Relaxed point defects in AgCuSb2Na4 (Pmma)

Each is one defect in a periodic cell, named by the atoms that it adds and removes. Nearby atoms may have rearranged, and its site needn't be the most stable one. Unless it was free, the lattice is the bulk crystal's, which may come from another functional.

One Ag vacancy (Ag7Cu8Na32Sb16, net moment 1 μB), relaxed in r2SCAN+rVV10:
63
Lattice="0 9.1985 -7.7435 0 -9.1985 -7.7435 -11.2023 0 23.2306" pbc="T T T"
Sb -1.424 0 -10.01
Na -1.404 -2.976 -8.912
Na -1.404 2.976 -8.912
Ag -2.815 0 -7.713
Ag 0 0 -7.744
Sb -1.404 -4.579 -5.961
Sb -1.404 4.579 -5.961
Sb -4.21 0 -5.423
Na -1.433 -7.543 -4.98
Na -1.433 7.543 -4.98
Na -1.378 -1.62 -4.94
Na -1.378 1.62 -4.94
Cu -2.8 -4.592 -3.866
Cu 0 -4.599 -3.872
Cu -2.8 4.592 -3.866
Cu 0 4.599 -3.872
Na -4.154 -1.624 -2.707
Na -4.154 1.624 -2.707
Sb -1.243 0 -2.131
Sb -4.201 -4.599 -1.776
Sb -4.201 4.599 -1.776
Na -1.38 -2.987 -1.157
Na -1.38 2.987 -1.157
Ag -5.562 0 -0.034
Ag -2.681 0 0.066
Na -4.198 -6.221 1.206
Na -4.199 -2.985 1.169
Na -4.199 2.985 1.169
Na -4.198 6.221 1.206
Sb -4.207 0 2.275
Na -6.99 -1.632 2.73
Na -6.99 1.632 2.73
Cu -5.601 -4.599 3.872
Cu -5.601 4.599 3.872
Na -4.212 -1.632 5.013
Na -4.212 1.632 5.013
Sb -6.996 0 5.469
Na -7.005 -6.221 6.538
Na -7.005 6.221 6.538
Na -7.003 -2.985 6.575
Na -7.003 2.985 6.575
Ag -8.522 0 7.677
Ag -5.641 0 7.778
Na -9.822 -2.987 8.901
Na -9.822 2.987 8.901
Sb -7.001 -4.599 9.519
Sb -7.001 4.599 9.519
Sb -9.96 0 9.875
Na -7.049 -1.624 10.45
Na -7.049 1.624 10.45
Cu -8.402 -4.592 11.61
Cu -8.402 4.592 11.61
Na -9.769 -7.543 12.723
Na -9.824 -1.62 12.684
Na -9.824 1.62 12.684
Na -9.769 7.543 12.723
Sb -6.992 0 13.167
Sb -9.799 -4.579 13.704
Sb -9.799 4.579 13.704
Ag -8.388 0 15.457
Na -9.799 -2.976 16.656
Na -9.799 2.976 16.656
Sb -9.778 0 17.754
